Relaxed structures: P63/mmc AlTi4N3(0001) on F-43m ZnTe(100)

15 cells of AlTi4N3(0001) on 6 of ZnTe(100), with [11-20] along [01-1]; the film is strained by +0.1% and −3.7% in the plane and +1.3% along its normal. The learned potential PET-MAD placed the film on the substrate, for up to three pairs of terminations. DFT then relaxed up to 6 Å on each side of the interface, with the rest of the substrate held and the rest of the film rigid, and the same atoms of each slab alone.

The strained slab of P63/mmc AlTi4N3(0001) alone (15 Al, 45 N and 60 Ti atoms), relaxed in r2SCAN+rVV10:
120
Lattice="0 8.606 0 -12.909 -4.303 0 0 0 23.04" pbc="T T F"
Ti -9.45 -2.896 6.779
Ti -12.031 -1.462 6.779
Ti -6.868 -1.462 6.779
Ti -9.45 -0.027 6.779
Ti -4.286 -0.027 6.779
Ti -12.031 1.407 6.779
Ti -6.868 1.407 6.779
Ti -1.704 1.407 6.779
Ti -9.45 2.841 6.779
Ti -4.286 2.841 6.779
Ti -12.032 4.276 6.779
Ti -6.868 4.276 6.779
Ti -1.704 4.276 6.779
Ti -4.286 5.71 6.779
Ti -1.704 7.144 6.779
N -12.896 -2.896 7.92
N -10.315 -1.462 7.92
N -5.151 -1.462 7.92
N -12.896 -0.027 7.92
N -7.733 -0.027 7.92
N -2.569 -0.027 7.92
N -10.315 1.407 7.92
N -5.151 1.407 7.92
N -12.896 2.841 7.92
N -7.733 2.841 7.92
N -2.569 2.841 7.92
N -10.315 4.276 7.92
N -5.151 4.276 7.92
N -7.733 5.71 7.92
N -2.569 5.71 7.92
Ti -11.185 -2.897 9.14
Ti -8.604 -1.462 9.14
Ti -11.185 -0.028 9.14
Ti -6.021 -0.028 9.14
Ti -0.858 -0.028 9.14
Ti -8.604 1.406 9.14
Ti -3.44 1.406 9.14
Ti -11.185 2.841 9.14
Ti -6.021 2.841 9.14
Ti -0.858 2.841 9.14
Ti -8.604 4.275 9.14
Ti -3.44 4.275 9.14
Ti -6.021 5.709 9.14
Ti -0.858 5.709 9.14
Ti -3.44 7.144 9.14
N -9.47 -2.897 10.419
N -12.052 -1.463 10.419
N -6.888 -1.463 10.419
N -9.47 -0.029 10.419
N -4.306 -0.028 10.419
N -12.052 1.406 10.419
N -6.888 1.406 10.419
N -1.725 1.406 10.419
N -9.47 2.84 10.419
N -4.306 2.84 10.419
N -12.052 4.274 10.419
N -6.888 4.274 10.419
N -1.725 4.274 10.419
N -4.306 5.709 10.419
N -1.725 7.143 10.419
Ti -10.335 -1.463 11.672
Ti -5.171 -1.463 11.672
Ti -7.753 -0.029 11.672
Ti -2.59 -0.029 11.672
Ti -10.335 1.406 11.672
Ti -5.171 1.406 11.672
Ti -0.008 1.406 11.672
Ti -7.753 2.84 11.672
Ti -2.59 2.84 11.672
Ti -10.335 4.274 11.672
Ti -5.171 4.274 11.672
Ti -0.008 4.274 11.672
Ti -7.753 5.709 11.672
Ti -2.59 5.709 11.672
Ti -0.008 7.143 11.672
N -11.204 -2.898 12.884
N -8.622 -1.463 12.884
N -11.204 -0.029 12.884
N -6.04 -0.029 12.884
N -0.876 -0.029 12.884
N -8.622 1.405 12.884
N -3.458 1.405 12.884
N -11.204 2.84 12.884
N -6.04 2.84 12.884
N -0.876 2.84 12.884
N -8.622 4.274 12.884
N -3.458 4.274 12.884
N -6.04 5.708 12.884
N -0.876 5.708 12.884
N -3.458 7.143 12.884
Ti -9.493 -2.897 14.056
Ti -12.075 -1.463 14.056
Ti -6.912 -1.463 14.056
Ti -9.493 -0.029 14.056
Ti -4.33 -0.029 14.056
Ti -12.075 1.406 14.056
Ti -6.912 1.406 14.056
Ti -1.748 1.406 14.056
Ti -9.493 2.84 14.056
Ti -4.33 2.84 14.056
Ti -12.075 4.274 14.056
Ti -6.912 4.274 14.056
Ti -1.748 4.274 14.056
Ti -4.33 5.709 14.056
Ti -1.748 7.143 14.056
Al -10.38 -1.461 16.294
Al -5.217 -1.461 16.294
Al -7.798 -0.027 16.294
Al -2.635 -0.027 16.294
Al -10.38 1.407 16.294
Al -5.217 1.407 16.294
Al -0.053 1.407 16.294
Al -7.798 2.842 16.294
Al -2.635 2.842 16.294
Al -10.38 4.276 16.294
Al -5.217 4.276 16.294
Al -0.053 4.276 16.294
Al -7.798 5.71 16.294
Al -2.635 5.71 16.294
Al -0.053 7.145 16.294

The interface (15 Al, 45 N, 36 Te, 60 Ti and 36 Zn atoms), relaxed in r2SCAN+rVV10:
192
Lattice="0 8.606 0 -12.909 -4.303 0 0 0 43.2" pbc="T T F"
Te -8.601 -2.168 7.093
Te -12.903 2.135 7.093
Te -4.298 2.135 7.093
Zn -10.175 -2.145 9.02
Zn -7.03 -2.142 9.025
Zn -11.333 2.161 9.025
Zn -5.872 2.158 9.02
Zn -2.727 2.161 9.025
Zn -1.569 6.461 9.02
Te -10.756 0.004 10.414
Te -6.455 0.009 10.416
Te -2.15 0.004 10.414
Te -10.758 4.312 10.416
Te -6.453 4.307 10.414
Te -2.152 4.312 10.416
Zn -8.606 0.021 11.955
Zn -4.302 -0.022 11.952
Zn 0 0.021 11.955
Zn -8.605 4.281 11.952
Zn -4.303 4.324 11.955
Zn 0.001 4.281 11.952
Te -8.606 -2.151 13.466
Te -8.606 2.151 13.466
Te -4.303 2.152 13.466
Te 0 2.151 13.466
Te -4.303 6.455 13.466
Te 0 6.455 13.466
Zn -10.758 -2.152 14.987
Zn -6.455 -2.151 14.987
Zn -10.758 2.151 14.987
Zn -6.455 2.151 14.987
Zn -2.151 2.151 14.987
Zn -2.151 6.455 14.987
Te -10.758 0 16.509
Te -6.455 0 16.509
Te -2.151 0 16.509
Te -10.758 4.303 16.509
Te -6.455 4.303 16.509
Te -2.151 4.303 16.509
Zn -8.606 0 18.03
Zn -4.303 0 18.03
Zn 0 0 18.03
Zn -8.606 4.303 18.03
Zn -4.303 4.303 18.03
Zn 0 4.303 18.03
Te -8.606 -2.151 19.551
Te -8.606 2.151 19.551
Te -4.303 2.152 19.551
Te 0 2.151 19.551
Te -4.303 6.455 19.551
Te 0 6.455 19.551
Zn -10.708 2.131 21.037
Zn -6.447 6.32 21.02
Zn -2.178 6.481 21.045
Zn -10.801 -2.163 21.053
Zn -2.119 2.238 21.097
Zn -6.471 2.109 21.165
Te -6.816 -0.214 22.494
Te -1.847 0.002 22.532
Te -10.613 4.286 22.532
Te -10.821 0.003 22.55
Te -6.398 4.331 22.705
Te -2.121 4.431 22.699
Zn -8.858 -0.842 24.305
Zn -12.784 0.617 24.306
Zn -12.559 3.508 24.278
Zn -4.259 4.663 24.345
Zn -8.652 4.9 24.316
Te -4.466 -0.958 24.456
Zn -3.087 1.64 24.526
Te -8.389 2.009 24.567
Te -0.009 2.026 24.559
Ti -6.829 -0.941 26.547
Ti -6.812 4.793 26.524
Ti -9.362 -2.345 26.622
Ti -12.05 1.966 26.611
Ti -1.684 4.824 26.573
Ti -1.693 7.682 26.57
Ti -12.018 -3.792 26.665
Ti -12.003 -0.886 26.668
Ti -9.415 0.511 26.67
Ti -4.253 0.506 26.692
Ti -6.795 1.941 26.696
Ti -1.677 1.942 26.729
Ti -9.436 3.398 26.667
Ti -4.236 3.361 26.706
Ti -4.271 6.206 26.678
N -7.689 -2.368 27.742
N -12.853 -2.347 27.832
N -10.291 -0.936 27.782
N -5.142 -0.94 27.809
N -12.894 0.524 27.788
N -7.7 0.502 27.763
N -2.54 0.483 27.804
N -5.106 1.939 27.832
N -10.31 1.952 27.764
N -12.893 3.381 27.776
N -7.705 3.384 27.764
N -2.535 3.396 27.793
N -10.298 4.846 27.773
N -5.144 4.788 27.809
N -2.534 6.246 27.754
Ti -11.154 -2.355 29.012
Ti -8.579 -0.916 28.992
Ti -3.416 -0.934 29.003
Ti -11.156 0.525 29.002
Ti -6.012 0.503 29.015
Ti -0.843 0.498 29.016
Ti -8.598 1.942 29.001
Ti -3.417 1.938 29.035
Ti -11.163 3.376 29.002
Ti -6.011 3.374 29.012
Ti -0.85 3.389 29.015
Ti -8.582 4.809 28.985
Ti -3.408 4.803 29.011
Ti -6.025 6.233 28.988
Ti -0.841 6.253 28.988
N -12.027 -3.791 30.283
N -9.44 -2.36 30.277
N -12.024 -0.921 30.283
N -6.865 -0.934 30.278
N -9.446 0.506 30.279
N -4.283 0.5 30.284
N -12.032 1.947 30.281
N -6.867 1.94 30.284
N -1.696 1.944 30.291
N -9.446 3.381 30.277
N -4.283 3.379 30.289
N -6.868 4.812 30.279
N -1.701 4.819 30.283
N -4.289 6.243 30.28
N -1.703 7.678 30.282
Ti -12.893 -2.36 31.541
Ti -7.73 -2.36 31.541
Ti -10.312 -0.926 31.541
Ti -5.148 -0.926 31.541
Ti -12.893 0.509 31.541
Ti -7.73 0.509 31.541
Ti -2.566 0.509 31.541
Ti -10.312 1.943 31.541
Ti -5.148 1.943 31.541
Ti -12.893 3.377 31.541
Ti -7.73 3.377 31.541
Ti -2.566 3.377 31.541
Ti -10.312 4.811 31.541
Ti -5.148 4.811 31.541
Ti -2.566 6.246 31.541
N -11.18 -2.36 32.753
N -8.599 -0.926 32.753
N -3.435 -0.926 32.753
N -11.18 0.508 32.753
N -6.017 0.508 32.753
N -0.853 0.508 32.753
N -8.599 1.943 32.753
N -3.435 1.943 32.753
N -11.18 3.377 32.753
N -6.017 3.377 32.753
N -0.853 3.377 32.753
N -8.599 4.811 32.753
N -3.435 4.811 32.753
N -6.017 6.246 32.753
N -0.853 6.246 32.753
Ti -12.052 -3.794 33.925
Ti -9.47 -2.36 33.925
Ti -12.052 -0.926 33.925
Ti -6.888 -0.926 33.925
Ti -9.47 0.509 33.925
Ti -4.306 0.509 33.925
Ti -12.052 1.943 33.925
Ti -6.888 1.943 33.925
Ti -1.725 1.943 33.925
Ti -9.47 3.377 33.925
Ti -4.306 3.377 33.925
Ti -6.888 4.812 33.925
Ti -1.725 4.812 33.925
Ti -4.306 6.246 33.925
Ti -1.725 7.68 33.925
Al -7.775 -2.358 36.163
Al -10.357 -0.924 36.163
Al -5.193 -0.924 36.163
Al -7.775 0.51 36.163
Al -2.611 0.51 36.163
Al -10.357 1.945 36.163
Al -5.193 1.945 36.163
Al -0.03 1.945 36.163
Al -7.775 3.379 36.163
Al -2.611 3.379 36.163
Al -10.357 4.813 36.163
Al -5.193 4.813 36.163
Al -0.03 4.813 36.163
Al -2.611 6.248 36.163
Al -0.03 7.682 36.163
